Relaxed structures: I4/mmm In(110) on Pm-3m NdCd(100)

5 cells of In(110) on 4 of NdCd(100), with [1-13] along [010]; the film is strained by +3.4% and +2.4% in the plane and −4.6% along its normal. The learned potential PET-MAD placed the film on the substrate, for up to three pairs of terminations. DFT then relaxed up to 6 Å on each side of the interface, with the rest of the substrate held and the rest of the film rigid, and the same atoms of each slab alone.

The interface (Cd16In25Nd16), relaxed in r2SCAN+rVV10:
57
Lattice="7.6454 0 0 0 7.6454 0 0 0 38.4" pbc="T T F"
Cd 1.917 1.904 6.73
Cd 5.74 1.904 6.73
Cd 1.917 5.727 6.73
Cd 5.74 5.727 6.73
Nd 0.003 3.816 8.639
Nd 3.826 3.816 8.639
Nd 0.003 7.639 8.639
Nd 3.826 7.639 8.639
Cd 1.918 1.912 10.666
Cd 5.74 1.912 10.666
Cd 1.918 5.735 10.666
Cd 5.74 5.735 10.666
Nd 0 0 12.692
Nd 3.823 0 12.692
Nd 0 3.823 12.692
Nd 3.823 3.823 12.692
Cd 1.911 1.911 14.603
Cd 5.734 1.911 14.603
Cd 1.911 5.734 14.603
Cd 5.734 5.734 14.603
Nd 3.815 3.833 16.455
Nd 7.638 7.63 16.522
Nd 3.821 0.011 16.675
Nd 0.016 3.815 16.67
Cd 5.454 2.209 18.632
Cd 5.452 5.448 18.65
Cd 2.235 2.211 18.697
Cd 2.21 5.472 18.667
Nd 7.638 0.026 19.805
Nd 3.889 0.008 20.549
Nd 0.007 3.835 20.512
Nd 3.87 3.834 21.406
In 1.596 1.548 22.119
In 1.555 6.127 22.139
In 6.184 1.541 22.249
In 6.149 6.117 22.21
In 1.918 3.704 24.248
In 3.923 1.465 24.305
In 3.722 6.239 24.285
In 5.715 3.987 24.374
In 0.334 6.152 25.018
In 7.402 1.542 25.078
In 1.626 0.797 27.322
In 4.684 2.326 27.322
In 0.097 3.855 27.322
In 3.155 5.384 27.322
In 6.213 6.913 27.322
In 3.921 0.027 29.55
In 6.979 1.556 29.55
In 2.392 3.085 29.55
In 5.45 4.615 29.55
In 0.863 6.144 29.55
In 1.627 0.796 31.779
In 4.686 2.325 31.779
In 0.098 3.854 31.779
In 3.157 5.383 31.779
In 6.215 6.912 31.779

The strained slab of I4/mmm In(110) alone (In25), relaxed in r2SCAN+rVV10:
25
Lattice="7.6454 0 0 0 7.6454 0 0 0 22.4" pbc="T T F"
In 1.634 0.865 6.51
In 4.687 2.394 6.511
In 0.12 3.916 6.512
In 3.169 5.448 6.513
In 6.23 6.986 6.507
In 3.931 0.096 8.888
In 6.983 1.628 8.892
In 2.4 3.154 8.903
In 5.465 4.686 8.882
In 0.872 6.215 8.89
In 1.631 0.864 11.214
In 4.689 2.393 11.214
In 0.102 3.922 11.214
In 3.16 5.451 11.214
In 6.219 6.98 11.214
In 3.926 0.094 13.442
In 6.984 1.623 13.442
In 2.397 3.152 13.442
In 5.455 4.681 13.442
In 0.868 6.21 13.442
In 1.633 0.863 15.671
In 4.691 2.392 15.671
In 0.104 3.921 15.671
In 3.162 5.45 15.671
In 6.22 6.979 15.671

The interface (Cd16In25Nd16), relaxed in r2SCAN+rVV10:
57
Lattice="7.6454 0 0 0 7.6454 0 0 0 38.4" pbc="T T F"
Nd 3.822 3.816 7.009
Nd 7.645 3.816 7.009
Nd 3.822 7.639 7.009
Nd 7.645 7.639 7.009
Cd 1.912 1.907 8.845
Cd 5.735 1.907 8.845
Cd 1.912 5.73 8.845
Cd 5.735 5.73 8.845
Nd 3.821 0 10.928
Nd 7.644 0 10.928
Nd 3.821 3.823 10.928
Nd 7.644 3.823 10.928
Cd 1.911 1.911 12.933
Cd 5.734 1.911 12.933
Cd 1.911 5.734 12.933
Cd 5.734 5.734 12.933
Nd 0 0 14.845
Nd 3.823 0 14.845
Nd 0 3.823 14.845
Nd 3.823 3.823 14.845
Cd 1.677 2.161 16.9
Cd 5.993 2.155 16.927
Cd 1.673 5.487 16.9
Cd 5.992 5.489 16.927
Nd 3.824 0.001 18.089
Nd 3.824 3.825 18.763
Nd 0.036 7.642 18.764
Nd 0.027 3.823 19.591
Cd 2.343 1.5 20.418
Cd 5.353 1.512 20.376
Cd 2.355 6.148 20.418
Cd 5.354 6.146 20.376
In 7.637 1.538 22.191
In 2.301 3.808 22.192
In 5.385 3.846 22.165
In 0.031 6.099 22.166
In 3.889 0.017 22.706
In 0.05 3.853 24.519
In 1.565 0.841 24.662
In 4.689 2.359 24.674
In 3.108 5.329 24.663
In 6.241 6.905 24.674
In 3.907 0.029 26.987
In 6.965 1.558 26.987
In 2.378 3.087 26.987
In 5.436 4.616 26.987
In 0.849 6.145 26.987
In 1.615 0.788 29.215
In 4.673 2.317 29.215
In 0.086 3.846 29.215
In 3.144 5.375 29.215
In 6.202 6.904 29.215
In 3.908 0.028 31.443
In 6.967 1.557 31.443
In 2.379 3.086 31.443
In 5.437 4.615 31.443
In 0.85 6.144 31.443
